Relaxed structures from a DFT study of Pd vacancy in Pd2Si (P-62m)

They can include metastable forms and reference structures, such as a clean host or a free molecule. Learned potentials proposed many of the starting structures, and made any amorphous part.

A periodic cell (Pd71Si36), relaxed in r2SCAN:
107
Lattice="0 -11.2088 0 9.7071 5.6044 0 0 0 14.0048" pbc="T T T"
Pd 0.838 -9.72 0.016
Si 3.239 -9.331 0.049
Pd 7.947 -5.604 0.027
Si 3.239 -1.878 0.05
Pd 0.837 -1.49 0.017
Pd 4.116 -7.07 0.058
Pd 4.116 -4.139 0.058
Pd 4.758 0 0.054
Pd 1.943 -7.798 1.749
Si 3.218 -5.605 1.75
Si 9.653 -5.604 1.75
Pd 1.943 -3.411 1.75
Pd 8.337 -3.417 1.749
Pd 5.323 -2.268 1.749
Pd 2.521 -0.001 1.749
Si 6.523 0 1.75
Pd 9.041 0.001 1.75
Pd 5.322 2.267 1.75
Pd 8.334 3.419 1.75
Pd 4.115 -7.07 3.442
Pd 4.116 -4.139 3.441
Pd 4.758 -0.001 3.445
Pd 0.838 -9.719 3.483
Si 3.239 -9.331 3.45
Si 0.009 -7.469 3.526
Pd 1.527 -5.605 3.522
Pd 7.947 -5.604 3.472
Si 0.008 -3.741 3.526
Si 6.477 -3.706 3.544
Si 3.239 -1.878 3.45
Pd 0.837 -1.49 3.483
Pd 7.354 -1.46 3.534
Pd 7.353 1.46 3.534
Si 6.477 3.706 3.544
Pd 1.99 -7.823 5.241
Si 3.268 -5.605 5.23
Pd 5.782 -5.605 5.211
Si 9.704 -5.605 5.235
Pd 1.989 -3.387 5.24
Pd 8.431 -3.411 5.25
Pd 5.165 -2.194 5.225
Pd 2.549 -0.001 5.224
Pd 5.163 2.193 5.225
Pd 8.429 3.412 5.25
Si 6.439 0 5.253
Pd 9.029 0 5.287
Pd 0.855 -9.727 6.992
Si 3.229 -9.337 6.996
Si 0.003 -7.469 6.999
Pd 4.103 -7.085 6.996
Pd 1.54 -5.605 6.993
Pd 7.989 -5.604 7.001
Pd 4.103 -4.124 6.995
Si 0.003 -3.74 6.999
Si 6.472 -3.737 7.01
Si 3.229 -1.872 6.995
Pd 0.854 -1.483 6.992
Pd 7.317 -1.488 6.994
Pd 4.746 -0.001 7.004
Pd 7.316 1.488 6.994
Si 6.472 3.737 7.011
Pd 1.971 -7.814 8.752
Si 3.24 -5.604 8.752
Pd 5.783 -5.604 8.752
Pd 1.971 -3.395 8.752
Pd 8.443 -3.392 8.752
Pd 5.185 -2.202 8.752
Si 0.002 0 8.752
Pd 2.54 -0.001 8.752
Si 6.468 0 8.752
Pd 9.019 0 8.752
Pd 5.184 2.201 8.752
Pd 8.441 3.393 8.752
Pd 0.855 -9.727 10.512
Si 3.229 -9.337 10.508
Si 0.003 -7.469 10.505
Pd 4.104 -7.085 10.508
Pd 1.54 -5.605 10.511
Pd 7.989 -5.604 10.503
Pd 4.103 -4.124 10.508
Si 0.003 -3.74 10.505
Si 6.472 -3.737 10.493
Si 3.229 -1.872 10.508
Pd 0.854 -1.483 10.512
Pd 7.317 -1.488 10.51
Pd 4.746 0 10.5
Pd 7.317 1.488 10.51
Si 6.472 3.737 10.493
Pd 9.029 0 12.217
Pd 1.99 -7.823 12.263
Si 3.268 -5.604 12.274
Pd 5.782 -5.604 12.293
Si 9.703 -5.605 12.269
Pd 1.989 -3.387 12.263
Pd 8.43 -3.411 12.254
Pd 5.165 -2.194 12.279
Pd 2.549 -0.002 12.279
Si 6.44 0 12.251
Pd 5.164 2.194 12.278
Pd 8.429 3.412 12.254
Si 0.009 -7.469 13.978
Pd 1.527 -5.605 13.981
Si 0.009 -3.741 13.978
Si 6.477 -3.705 13.96
Pd 7.354 -1.46 13.97
Pd 7.354 1.46 13.97
Si 6.477 3.706 13.96

A periodic cell (Pd71Si36), relaxed in r2SCAN:
107
Lattice="0 -11.2088 0 9.7071 5.6044 0 0 0 14.0048" pbc="T T T"
Pd 0.807 -9.719 0
Si 6.472 -7.435 -0.001
Pd 4.081 -7.098 -0.001
Pd 1.516 -5.603 0
Pd 4.082 -4.111 -0.001
Si 6.472 -3.773 0
Si 9.698 -1.875 0.001
Pd 0.807 -1.488 -0.001
Pd 7.346 -1.468 0
Pd 4.757 0 -0.001
Pd 7.346 1.47 0
Si 3.223 1.859 -0.001
Si 9.698 1.877 0.001
Pd 5.887 -5.605 1.606
Pd 8.264 -3.551 1.642
Pd 8.263 3.553 1.641
Pd 1.955 -7.805 1.744
Si 3.25 -5.604 1.736
Si 9.612 -5.603 1.681
Pd 1.957 -3.401 1.744
Pd 5.219 -2.211 1.737
Pd 2.522 0.001 1.727
Si 6.485 0.001 1.748
Pd 5.218 2.212 1.737
Pd 9.035 0.002 1.766
Pd 0.818 -9.72 3.445
Si 3.222 -9.337 3.446
Si 3.222 -1.871 3.447
Pd 0.817 -1.488 3.445
Si 0.017 -7.461 3.521
Pd 4.121 -7.074 3.469
Pd 1.545 -5.603 3.508
Pd 7.992 -5.604 3.527
Pd 4.122 -4.134 3.469
Si 0.016 -3.746 3.521
Si 6.486 -3.738 3.534
Pd 7.348 -1.495 3.488
Pd 4.754 0 3.47
Pd 7.348 1.497 3.488
Si 6.486 3.74 3.533
Pd 1.983 -7.828 5.231
Si 3.253 -5.604 5.246
Pd 1.985 -3.378 5.231
Pd 5.18 -2.193 5.229
Si 0.022 0.001 5.239
Pd 2.54 0 5.208
Si 6.461 0.001 5.236
Pd 5.178 2.194 5.229
Pd 5.781 -5.604 5.266
Pd 8.458 -3.389 5.261
Pd 9.018 0.001 5.256
Pd 8.458 3.39 5.261
Pd 0.873 -9.73 7.002
Si 0.004 -7.472 7.002
Pd 4.093 -7.096 7.002
Pd 1.532 -5.603 7.002
Pd 8.006 -5.604 7.002
Pd 4.095 -4.112 7.002
Si 0.003 -3.735 7.002
Si 6.476 -3.732 7.002
Si 3.237 -1.863 7.002
Pd 0.873 -1.477 7.003
Pd 7.315 -1.481 7.002
Pd 4.749 0 7.002
Pd 7.314 1.483 7.002
Si 3.237 1.864 7.002
Si 6.475 3.734 7.002
Pd 5.781 -5.605 8.738
Pd 8.457 -3.389 8.743
Pd 9.017 0.002 8.748
Pd 8.457 3.391 8.743
Pd 1.984 -7.828 8.773
Si 3.254 -5.604 8.758
Pd 1.986 -3.379 8.774
Pd 5.179 -2.193 8.775
Si 0.022 0.001 8.765
Pd 2.541 0.002 8.796
Si 6.46 0.001 8.768
Pd 5.177 2.193 8.775
Si 0.017 -7.461 10.482
Pd 4.121 -7.074 10.536
Pd 1.545 -5.603 10.496
Pd 7.992 -5.604 10.477
Pd 4.122 -4.134 10.536
Si 0.016 -3.746 10.482
Si 6.486 -3.738 10.469
Pd 7.348 -1.494 10.515
Pd 4.754 0 10.535
Pd 7.348 1.496 10.516
Si 6.485 3.74 10.47
Pd 0.817 -9.719 10.559
Si 3.222 -9.337 10.559
Si 3.222 -1.872 10.558
Pd 0.818 -1.488 10.559
Pd 9.035 0.001 12.238
Pd 1.954 -7.804 12.26
Si 3.249 -5.604 12.268
Si 9.611 -5.604 12.323
Pd 1.956 -3.402 12.26
Pd 5.221 -2.212 12.268
Pd 2.521 0.001 12.277
Si 6.486 0 12.256
Pd 5.221 2.212 12.267
Pd 5.888 -5.604 12.4
Pd 8.263 -3.551 12.362
Pd 8.264 3.551 12.361
Si 3.224 -1.858 14.003
